Relaxed structures from a DFT study of an O vacancy near the interface of amorphous HfO2 on amorphous InGaZnO4

They can include metastable forms and reference structures, such as a clean host or a free molecule. Learned potentials proposed many of the starting structures, and made any amorphous part.

A reaction's end (Ga20H2Hf40In20O159Zn20), relaxed in HSE06:
261
Lattice="11 0 0 0 11 0 0 0 26.3517" pbc="T T T"
O 7.883 1.079 0.062
O 6.044 8.425 0.109
In 1.71 9.335 0.236
O 4.347 5.736 0.431
O 5.184 0.103 0.48
Ga 0.854 4.338 0.725
O 3.422 8.298 0.665
In 9.562 2.131 0.912
O 10.385 5.614 0.881
Zn 5.237 2.037 1.011
O 0.192 7.984 1.128
O 7.659 9.792 1.516
Zn 6.974 7.495 1.579
O 7.185 5.425 1.671
In 4.848 9.575 1.812
In 1.896 1.046 1.922
In 9.704 9.556 1.874
O 0.758 10.3 1.865
O 0.762 2.842 1.992
O 1.836 5.373 1.987
Zn 7.277 0.604 2.07
O 3.654 2.163 2.213
Ga 8.997 5.51 2.221
In 3.624 6.621 2.186
O 8.778 7.45 2.307
O 6.606 2.424 2.4
Ga 0.645 6.778 2.465
O 9.236 3.668 2.636
O 9.268 0.865 2.651
O 5.345 7.752 2.767
O 3.227 10.453 2.829
Zn 2.97 3.799 2.902
Zn 6.193 4.23 2.896
O 1.988 7.827 3.121
O 5.869 10.845 3.4
O 4.515 4.924 3.475
O 10.463 5.929 3.628
Ga 1.665 9.622 3.572
Zn 4.264 0.948 3.714
In 0.116 3.86 3.79
Zn 8.161 2.457 3.859
O 10.292 9.294 3.929
O 1.248 0.601 4.096
O 7.649 5.972 4.499
In 9.103 7.597 4.508
In 10.217 0.371 4.59
O 2.01 4.01 4.583
In 5.783 7.158 4.717
Ga 6.856 10.365 4.845
O 3.682 6.85 4.99
O 7.269 8.626 4.976
O 6.801 3.244 5.085
O 8.2 0.649 5.221
O 10.227 2.618 5.165
O 3.777 1.704 5.414
O 2.086 9.437 5.438
In 3.627 4.848 5.566
Ga 7.271 4.817 5.881
In 2.05 0.615 6.082
Zn 5.471 2.131 6.11
Ga 3.028 8.042 6.175
O 6.026 0.083 6.338
O 5.646 5.611 6.305
O 9.945 7.495 6.432
O 10.995 10.758 6.492
Zn 0.393 8.808 6.716
O 4.765 8.511 6.75
Ga 10.654 3.034 6.915
Ga 7.803 0.954 7.08
O 0.143 4.751 7.289
O 8.377 4.875 7.343
O 1.829 7.452 7.416
Ga 9.82 6.048 7.518
Ga 4.936 10.171 7.509
O 1.034 1.92 7.596
O 3.289 4.502 7.591
O 9.232 2.144 7.743
Zn 5.615 7.001 7.699
O 3.204 10.782 7.715
O 6.519 2.18 7.77
Zn 1.743 5.625 8.116
O 8.535 10.58 8.057
In 10.441 0.406 8.451
O 7.261 7.3 8.631
O 0.68 9.584 8.822
In 7.782 3.471 8.919
Zn 2.167 2.324 9.055
O 5.829 10.422 9.068
Ga 4.271 4.557 9.233
O 4.559 6.489 9.236
O 10.471 6.564 9.232
Ga 2.444 10.049 9.243
In 7.642 9.197 9.264
Zn 5.654 1.418 9.534
O 4.008 2.684 9.557
O 6.125 4.509 9.865
Ga 0.058 8.227 9.921
O 3.686 8.946 9.999
O 2.505 5.436 10.137
O 9.334 3.995 10.167
O 2.149 0.495 10.304
O 10.174 0.982 10.446
O 9.413 8.809 10.43
O 7.346 2.034 10.463
In 6.41 6.561 10.47
Ga 3.26 7.166 10.531
Ga 9.738 5.685 10.717
O 1.447 2.916 10.827
O 6.52 8.701 11.045
O 1.482 7.896 11.051
Ga 4.993 9.83 11.083
O 5.06 0.665 11.296
In 8.265 0.392 11.548
In 10.451 2.875 11.486
O 8.245 6.334 11.518
Zn 0.696 0.266 11.569
In 3.391 1.82 11.558
Ga 1.871 4.524 11.699
O 0.047 5.081 11.856
O 4.645 6.703 11.888
Zn 6.781 3.077 11.98
O 3.607 3.87 12.136
In 8.692 8.39 12.369
O 0.162 9.779 12.599
O 4.305 9.407 12.773
Ga 4.578 5.171 12.876
Ga 1.035 8.176 12.935
O 10.758 1.55 13.05
O 7.475 1.656 13.121
O 6.266 4.449 13.203
O 2.559 0.965 13.263
O 10.391 7.307 13.251
O 2.019 6.564 13.384
Zn 5.515 8.096 13.438
O 1.3 3.867 13.56
H 6.92 10.163 13.592
H 6.191 10.348 13.628
Zn 7.866 5.78 13.69
O 7.319 7.638 13.698
Zn 10.227 10.749 13.926
O 9.372 4.549 14.035
Hf 0.157 5.561 14.079
Zn 3.231 10.258 14.096
Hf 1.334 2.081 14.419
O 4.267 5.492 14.687
O 1.815 8.766 14.663
Hf 7.151 1.113 14.958
Hf 2.937 7.077 15.23
O 8.808 10.954 15.233
O 5.433 2.312 15.269
O 4.702 8.132 15.286
O 0.525 0.261 15.439
Hf 5.648 4.293 15.491
O 7.31 5.278 15.704
O 1.642 5.601 15.834
O 8.274 2.433 15.905
O 2.719 2.496 15.891
O 10.989 2.759 15.891
O 10.216 6.036 15.898
O 5.858 10.835 15.908
O 3.171 10.679 16.005
Hf 9.148 4.326 16.17
Hf 9.894 1.15 16.535
Hf 4.322 1.203 16.641
Hf 1.276 9.735 16.689
Hf 5.747 8.973 16.805
O 7.453 8.041 16.96
O 2.349 7.859 17.099
O 10.757 8.264 17.142
O 5.353 4.383 17.408
Hf 0.57 6.417 17.421
Hf 1.684 3.35 17.483
O 10.831 4.335 17.633
O 10.421 10.621 17.761
O 8.276 4.656 17.981
O 5.024 7.413 17.956
O 5.774 1.505 18.069
Hf 9.003 8.761 18.146
Hf 6.73 6.111 18.198
O 9.305 1.962 18.298
O 3.404 2.307 18.299
O 2.192 10.303 18.34
O 5.011 9.947 18.523
O 7.913 10.416 18.538
O 2.057 5.144 18.555
O 0.97 2.011 18.701
Hf 3.483 8.516 19.038
Hf 5.173 3.235 19.181
O 8.104 7.211 19.234
Hf 9.784 3.759 19.289
O 10.557 6.149 19.312
Hf 9.647 0.406 19.636
Hf 6.265 0.269 19.742
Hf 2.49 0.854 19.726
O 1.624 7.788 19.693
O 5.818 5.315 19.756
O 9.96 9.053 19.948
O 6.791 2.517 20.189
O 4.506 1.283 20.392
Hf 1.338 5.773 20.363
O 8.605 4.762 20.541
O 0.5 0.194 20.626
O 2.939 9.938 20.623
O 9.666 2.191 20.748
O 0.361 4.056 20.734
O 4.218 7.622 20.679
O 4.133 3.843 20.812
O 8.069 0.171 20.905
Hf 9.23 6.655 20.925
Hf 0.758 9.14 21.052
O 2.23 2.027 21.412
O 5.957 9.929 21.444
Hf 4.643 5.736 21.611
O 0.125 7.045 21.743
Hf 7.491 3.561 21.754
Hf 0.332 2.257 21.88
O 7.912 7.832 21.874
O 2.509 5.935 21.977
Hf 4.094 2.342 22.332
O 6.483 5.224 22.309
Hf 4.156 9.234 22.26
Hf 7.875 9.785 22.382
O 2.053 8.692 22.608
O 10.058 9.569 22.567
O 4.007 0.236 22.852
O 6.134 2.441 22.901
O 8.924 5.631 22.862
O 5.066 7.403 23.095
O 8.701 2.894 23.237
O 4.121 4.301 23.222
Hf 1.512 6.964 23.442
O 0.575 0.833 23.457
O 0.378 3.404 23.536
Hf 7.231 6.741 23.571
O 8.493 0.124 24.01
O 7.23 8.783 24.109
O 3.239 2.124 24.309
Hf 9.672 4.426 24.343
Hf 10.379 10.422 24.372
O 3.949 9.282 24.505
O 6.106 0.327 24.584
Hf 7.31 1.998 24.571
O 0.073 6.033 24.589
O 2.935 6.36 24.696
Hf 4.112 0.252 24.876
O 5.872 5.87 24.896
O 0.601 8.643 24.896
Hf 1.181 2.068 25.004
Hf 3.971 4.369 25.183
O 8.48 6.38 25.255
Hf 4.559 7.44 25.317
O 8.2 3.631 25.563
O 5.533 3.1 25.759
Hf 7.268 10.037 25.786
O 10.791 0.797 25.925
O 10.708 3.335 25.942
Hf 10.146 7.286 25.864
O 9.291 9.256 25.886
O 2.226 3.706 26
O 2.372 0.39 26.127
Zn 6.818 4.819 26.233

A reaction's end (Ga20H2Hf40In20O159Zn20), relaxed in HSE06:
261
Lattice="11 0 0 0 11 0 0 0 26.3517" pbc="T T T"
O 7.942 1.087 0.039
O 6.073 8.428 0.084
In 1.72 9.349 0.234
O 4.345 5.759 0.435
O 5.209 0.107 0.485
Ga 0.839 4.337 0.719
O 3.433 8.312 0.668
In 9.621 2.088 0.945
O 10.381 5.613 0.862
Zn 5.233 2.043 1.028
O 0.191 7.988 1.12
O 7.676 9.793 1.496
Zn 6.979 7.481 1.563
O 7.189 5.41 1.673
In 4.852 9.576 1.811
In 1.901 1.035 1.939
In 9.709 9.547 1.878
O 0.756 10.299 1.859
Zn 7.283 0.602 2.045
O 0.742 2.821 1.978
O 1.832 5.366 1.974
O 3.651 2.149 2.225
Ga 9.001 5.498 2.209
In 3.626 6.621 2.207
O 8.778 7.441 2.302
O 6.629 2.41 2.392
Ga 0.642 6.769 2.451
O 9.24 3.654 2.638
O 9.28 0.829 2.66
O 5.362 7.75 2.757
O 3.219 10.437 2.835
Zn 2.957 3.795 2.874
Zn 6.216 4.21 2.922
O 1.98 7.821 3.107
O 4.516 4.891 3.45
O 5.865 10.839 3.376
O 10.462 5.918 3.615
Ga 1.643 9.61 3.574
Zn 4.25 0.922 3.729
In 0.103 3.842 3.797
Zn 8.162 2.439 3.871
O 10.312 9.271 3.927
O 1.232 0.587 4.109
O 7.667 5.96 4.528
In 9.113 7.579 4.504
In 10.204 0.343 4.609
O 1.998 4.006 4.557
In 5.799 7.167 4.718
Ga 6.852 10.362 4.82
O 3.688 6.832 4.921
O 7.287 8.63 4.956
O 6.771 3.256 5.054
O 8.18 0.656 5.212
O 10.192 2.602 5.168
O 3.745 1.683 5.414
O 2.064 9.408 5.431
In 3.644 4.829 5.517
Ga 7.26 4.798 5.902
In 2.027 0.587 6.105
Zn 5.436 2.138 6.092
Ga 3.015 8 6.123
O 5.983 0.075 6.291
O 5.645 5.617 6.286
O 9.926 7.459 6.441
O 10.967 10.725 6.503
O 4.761 8.467 6.695
Zn 0.39 8.77 6.727
Ga 10.625 2.974 6.923
Ga 7.737 0.919 7.075
O 0.097 4.698 7.303
O 8.334 4.836 7.401
O 1.823 7.375 7.352
O 3.315 4.452 7.519
Ga 9.788 6.008 7.513
Ga 4.909 10.13 7.459
O 0.992 1.879 7.598
O 6.489 2.187 7.733
Zn 5.586 6.973 7.697
O 3.172 10.701 7.705
O 9.199 2.107 7.783
Zn 1.747 5.544 8.027
O 8.485 10.498 7.962
In 10.363 0.313 8.476
O 7.181 7.282 8.705
O 0.646 9.493 8.79
In 7.802 3.381 8.957
O 5.818 10.402 8.991
Zn 2.041 2.276 9.124
Ga 4.214 4.522 9.217
O 4.506 6.427 9.186
O 10.337 6.504 9.25
In 7.598 9.195 9.254
Ga 2.406 10.009 9.263
Zn 5.479 1.346 9.47
O 3.928 2.686 9.557
Ga 10.984 8.178 9.913
O 6.117 4.488 9.967
O 2.415 5.347 10.024
O 3.654 8.916 10.045
O 2.051 0.491 10.222
O 7.106 1.955 10.396
O 9.854 0.721 10.452
In 6.328 6.602 10.534
Ga 3.184 7.1 10.456
O 9.36 8.792 10.45
O 9.048 3.9 10.591
Ga 9.647 5.625 10.732
O 1.316 2.763 10.913
O 1.431 7.798 10.984
O 6.559 8.831 11.104
O 4.869 0.601 11.226
Ga 4.916 9.776 11.203
Zn 0.521 0.592 11.459
In 8.108 0.613 11.612
In 3.294 1.85 11.567
Ga 1.702 4.422 11.561
O 8.192 6.356 11.583
Zn 6.745 3.417 11.699
O 4.547 6.713 11.771
O 0.024 5.214 11.889
O 3.441 3.949 12.164
In 8.726 8.326 12.416
In 9.871 3.255 12.491
O 0.655 10.003 12.603
H 9.04 10.165 12.654
Ga 4.417 5.28 12.88
Ga 1.163 8.289 12.867
O 4.3 9.388 12.913
H 6.868 10.996 12.932
O 7.953 2.257 12.977
O 10.799 1.556 13.131
O 6.147 4.566 13.15
O 10.495 7.497 13.309
O 2.705 1.131 13.409
O 2.097 6.728 13.44
O 1.133 3.913 13.637
Zn 7.749 5.821 13.709
O 7.363 7.714 13.791
Zn 5.69 8.474 13.779
Zn 10.375 10.681 13.866
O 9.412 4.658 13.983
Hf 0.294 5.751 14.13
Zn 3.198 10.37 14.138
Hf 1.365 2.124 14.493
Hf 7.174 1.183 14.675
O 4.29 5.625 14.709
O 1.875 8.866 14.796
O 8.79 0.028 15.062
O 5.466 2.363 15.14
Hf 3.055 7.252 15.309
Hf 5.643 4.34 15.439
O 0.519 0.302 15.495
O 4.805 8.293 15.515
O 7.355 5.228 15.633
O 8.244 2.447 15.805
O 1.693 5.766 15.817
O 5.962 10.926 15.794
O 2.744 2.63 15.94
O 10.912 2.774 15.901
O 10.245 6.031 15.903
O 3.167 10.822 16.079
Hf 9.195 4.313 16.173
Hf 9.803 1.151 16.457
Hf 4.417 1.269 16.601
Hf 1.297 9.769 16.701
O 7.542 7.866 16.938
Hf 5.993 9.159 17.013
O 10.807 8.273 17.136
O 2.43 7.901 17.193
O 5.391 4.429 17.377
Hf 0.621 6.44 17.434
Hf 1.727 3.34 17.573
O 10.891 4.353 17.655
O 10.239 10.606 17.714
O 8.323 4.665 17.95
O 5.84 1.583 18.051
O 5.18 7.573 18.091
Hf 9.014 8.717 18.127
Hf 6.774 6.159 18.18
O 9.296 1.961 18.269
O 3.444 2.315 18.328
O 7.525 10.126 18.284
O 2.09 10.3 18.415
O 4.876 10.129 18.513
O 2.108 5.158 18.571
O 0.971 1.973 18.747
Hf 3.515 8.566 19.047
Hf 5.224 3.295 19.184
Hf 9.803 3.739 19.274
O 10.592 6.196 19.317
O 8.148 7.21 19.277
Hf 9.85 0.432 19.619
Hf 6.285 0.319 19.698
Hf 2.572 0.853 19.744
O 5.838 5.343 19.746
O 1.669 7.797 19.727
O 10.016 9.165 19.891
O 6.831 2.562 20.209
O 4.567 1.317 20.411
Hf 1.367 5.796 20.373
O 8.632 4.75 20.514
O 2.994 9.962 20.645
O 8.154 0.091 20.677
O 0.591 0.22 20.685
O 9.746 2.18 20.73
O 0.38 4.081 20.727
O 4.248 7.657 20.706
O 4.166 3.873 20.814
Hf 9.26 6.622 20.942
Hf 0.802 9.151 21.055
O 2.284 2.06 21.41
O 6.012 9.982 21.437
Hf 4.66 5.77 21.603
Hf 7.513 3.619 21.779
O 0.143 7.067 21.751
Hf 0.389 2.289 21.888
O 7.971 7.844 21.874
O 2.53 5.952 21.986
Hf 4.136 2.373 22.342
O 6.495 5.274 22.305
Hf 4.202 9.259 22.276
Hf 7.926 9.804 22.311
O 10.109 9.592 22.533
O 2.092 8.71 22.613
O 8.917 5.601 22.847
O 4.051 0.264 22.861
O 6.179 2.473 22.916
O 5.097 7.434 23.112
O 8.771 2.887 23.196
O 4.149 4.319 23.227
Hf 1.531 6.987 23.448
O 0.611 0.853 23.458
O 0.427 3.428 23.546
Hf 7.236 6.778 23.582
O 8.529 0.162 23.935
O 7.266 8.835 24.06
O 3.263 2.146 24.317
Hf 9.696 4.428 24.332
Hf 10.402 10.437 24.35
Hf 7.385 1.987 24.541
O 3.975 9.306 24.515
O 6.138 0.354 24.596
O 0.081 6.047 24.575
O 2.943 6.373 24.698
Hf 4.142 0.275 24.887
O 5.885 5.892 24.906
O 0.622 8.655 24.885
Hf 1.207 2.071 25.013
Hf 3.969 4.381 25.189
O 8.491 6.433 25.233
Hf 4.566 7.449 25.33
O 8.175 3.673 25.483
O 5.51 3.133 25.803
Hf 10.159 7.305 25.846
Hf 7.286 10.039 25.768
O 10.825 0.781 25.918
O 10.694 3.319 25.937
O 9.307 9.276 25.851
O 2.221 3.717 26.004
O 2.398 0.403 26.134
Zn 6.784 4.791 26.243

A reaction's end (Ga20Hf40In20O159Zn20), relaxed in HSE06:
259
Lattice="11 0 0 0 11 0 0 0 26.3517" pbc="T T T"
O 7.925 1.094 0.057
O 6.059 8.42 0.112
In 1.717 9.331 0.247
O 4.341 5.742 0.433
O 5.206 0.094 0.484
Ga 0.833 4.324 0.721
O 3.43 8.295 0.667
O 10.37 5.596 0.861
Zn 5.233 2.032 1.027
In 9.619 2.079 0.95
O 0.189 7.966 1.13
O 7.672 9.792 1.509
Zn 6.964 7.462 1.581
O 7.18 5.397 1.681
In 4.853 9.562 1.815
In 1.895 1.022 1.932
In 9.701 9.523 1.887
O 0.749 10.284 1.866
O 0.73 2.806 1.975
O 1.825 5.349 1.982
Zn 7.28 0.597 2.067
O 3.642 2.141 2.22
Ga 8.995 5.488 2.21
In 3.625 6.604 2.204
O 8.765 7.427 2.313
O 6.609 2.4 2.408
Ga 0.643 6.758 2.467
O 9.232 3.646 2.642
O 9.274 0.83 2.672
O 5.348 7.735 2.776
O 3.217 10.428 2.83
Zn 2.96 3.782 2.892
Zn 6.211 4.201 2.943
O 1.986 7.81 3.11
O 5.859 10.823 3.39
O 4.509 4.886 3.465
O 10.456 5.907 3.62
Ga 1.65 9.6 3.579
Zn 4.251 0.918 3.723
In 0.1 3.831 3.795
Zn 8.161 2.431 3.88
O 10.293 9.255 3.936
O 1.23 0.569 4.109
O 7.65 5.945 4.548
In 9.097 7.562 4.52
In 10.199 0.33 4.61
O 1.992 3.989 4.569
In 5.78 7.144 4.738
Ga 6.839 10.343 4.839
O 3.671 6.81 4.951
O 7.27 8.61 4.972
O 6.775 3.24 5.068
O 8.173 0.636 5.221
O 10.203 2.59 5.171
O 3.748 1.676 5.413
O 2.054 9.39 5.438
In 3.625 4.81 5.549
Ga 7.251 4.782 5.925
In 2.026 0.579 6.101
Zn 5.435 2.119 6.105
Ga 3 7.985 6.146
O 5.979 0.05 6.32
O 5.626 5.586 6.307
O 9.916 7.444 6.456
O 10.957 10.714 6.505
O 4.747 8.446 6.722
Zn 0.377 8.756 6.738
Ga 10.644 2.972 6.925
Ga 7.748 0.921 7.078
O 0.092 4.695 7.335
O 8.328 4.826 7.421
O 1.812 7.365 7.38
Ga 9.777 6.004 7.546
Ga 4.891 10.114 7.476
O 1.016 1.873 7.593
O 3.295 4.444 7.56
O 6.491 2.176 7.74
Zn 5.554 6.942 7.723
O 3.154 10.684 7.699
O 9.203 2.11 7.759
O 8.462 10.514 8.01
Zn 1.737 5.54 8.08
In 10.37 0.316 8.467
O 7.186 7.245 8.678
O 0.635 9.481 8.791
In 7.823 3.363 8.966
O 5.764 10.37 9.042
Zn 2.066 2.216 9.135
Ga 4.211 4.482 9.25
O 4.508 6.384 9.24
Ga 2.392 9.962 9.247
O 10.336 6.502 9.283
In 7.573 9.157 9.254
Zn 5.553 1.34 9.495
O 3.959 2.632 9.55
Ga 10.979 8.183 9.941
O 6.106 4.434 10
O 3.646 8.864 9.999
O 2.409 5.335 10.095
O 2.152 0.427 10.27
O 10.002 0.882 10.4
O 7.213 1.905 10.386
O 9.35 8.817 10.434
In 6.337 6.546 10.525
Ga 3.178 7.081 10.519
O 8.993 3.942 10.633
Ga 9.634 5.662 10.787
O 1.377 2.706 10.93
O 1.424 7.838 11.027
O 6.472 8.697 11.061
Ga 4.918 9.781 11.1
O 5.016 0.609 11.314
In 8.243 0.41 11.499
Zn 0.59 0.634 11.472
In 3.37 1.795 11.564
Ga 1.711 4.36 11.618
O 8.185 6.414 11.614
Zn 6.724 3.294 11.706
O 4.553 6.692 11.848
O 0.008 5.161 11.901
O 3.504 3.877 12.143
In 9.781 3.194 12.447
In 8.629 8.512 12.403
O 0.348 9.968 12.531
O 4.252 9.389 12.807
Ga 4.472 5.192 12.869
Ga 1.058 8.32 12.897
O 7.859 2.033 12.991
O 10.802 1.604 13.165
O 6.202 4.51 13.157
O 10.401 7.476 13.273
O 2.678 1.06 13.375
O 2.014 6.733 13.44
Zn 5.573 8.283 13.528
O 1.23 3.949 13.608
Zn 7.789 5.868 13.667
O 7.324 7.753 13.791
Zn 10.369 10.755 13.92
O 9.394 4.592 13.973
Hf 0.242 5.738 14.083
Zn 3.265 10.334 14.139
Hf 1.419 2.157 14.458
O 4.264 5.582 14.687
O 1.834 8.887 14.737
Hf 7.273 1.23 14.778
O 8.879 0.039 15.139
O 5.541 2.381 15.174
Hf 2.978 7.199 15.252
Hf 5.664 4.366 15.441
O 4.737 8.24 15.353
O 0.611 0.332 15.484
O 7.362 5.291 15.622
O 8.324 2.473 15.849
O 1.662 5.719 15.82
O 6.016 10.912 15.757
O 2.812 2.626 15.901
O 0.033 2.803 15.923
O 10.223 6.072 15.868
O 3.284 10.764 16.066
Hf 9.189 4.369 16.191
Hf 9.937 1.18 16.513
Hf 4.434 1.297 16.591
Hf 1.311 9.782 16.71
Hf 5.834 9.097 16.809
O 7.498 8.08 16.957
O 2.395 7.911 17.14
O 10.794 8.3 17.139
O 5.413 4.418 17.378
Hf 0.603 6.463 17.427
Hf 1.735 3.392 17.509
O 10.872 4.394 17.636
O 10.442 10.652 17.744
O 8.305 4.707 17.948
O 5.091 7.492 17.959
O 5.832 1.549 18.053
Hf 9.036 8.788 18.149
Hf 6.731 6.18 18.205
O 9.34 2.002 18.271
O 3.459 2.342 18.293
O 2.218 10.328 18.369
O 5.062 10.011 18.518
O 7.931 10.441 18.519
O 2.09 5.193 18.555
O 1.018 2.052 18.715
Hf 3.522 8.564 19.037
Hf 5.219 3.279 19.176
O 8.126 7.25 19.245
Hf 9.82 3.785 19.284
O 10.578 6.197 19.311
Hf 9.684 0.434 19.625
Hf 2.544 0.89 19.722
O 5.823 5.362 19.743
O 1.655 7.824 19.703
Hf 6.305 0.311 19.75
O 9.993 9.116 19.939
O 6.829 2.559 20.193
O 4.551 1.315 20.391
Hf 1.359 5.817 20.369
O 8.611 4.781 20.503
O 0.532 0.228 20.624
O 2.986 9.975 20.631
O 9.708 2.217 20.724
O 0.383 4.091 20.729
O 4.244 7.651 20.677
O 4.169 3.866 20.809
O 8.109 0.193 20.897
Hf 9.248 6.658 20.926
Hf 0.785 9.179 21.053
O 2.266 2.052 21.416
O 5.993 9.953 21.44
Hf 4.655 5.763 21.613
O 0.139 7.064 21.744
Hf 7.535 3.596 21.772
Hf 0.363 2.275 21.878
O 7.947 7.839 21.885
O 2.529 5.962 21.979
Hf 4.128 2.368 22.339
O 6.492 5.244 22.301
Hf 4.185 9.258 22.265
Hf 7.904 9.796 22.375
O 2.076 8.717 22.606
O 10.09 9.579 22.561
O 8.918 5.591 22.836
O 4.046 0.259 22.857
O 6.175 2.468 22.906
O 5.082 7.414 23.093
O 8.768 2.866 23.212
O 4.135 4.313 23.224
Hf 1.524 6.991 23.447
O 0.591 0.842 23.45
O 0.417 3.415 23.537
Hf 7.234 6.749 23.576
O 8.518 0.129 24
O 7.235 8.803 24.098
O 3.254 2.137 24.314
Hf 9.687 4.425 24.334
Hf 10.402 10.422 24.372
O 3.975 9.296 24.505
O 6.13 0.345 24.595
Hf 7.368 1.987 24.552
O 0.081 6.039 24.573
O 2.94 6.373 24.695
Hf 4.135 0.265 24.886
O 5.879 5.885 24.904
O 0.622 8.643 24.895
Hf 1.196 2.067 25.001
Hf 3.96 4.373 25.188
O 8.495 6.408 25.226
Hf 4.567 7.445 25.325
O 8.162 3.674 25.484
O 5.505 3.118 25.794
Hf 7.28 10.037 25.787
O 10.826 0.777 25.925
O 10.687 3.311 25.933
Hf 10.156 7.288 25.853
O 9.304 9.255 25.873
O 2.212 3.71 26
O 2.394 0.385 26.132
Zn 6.771 4.786 26.251
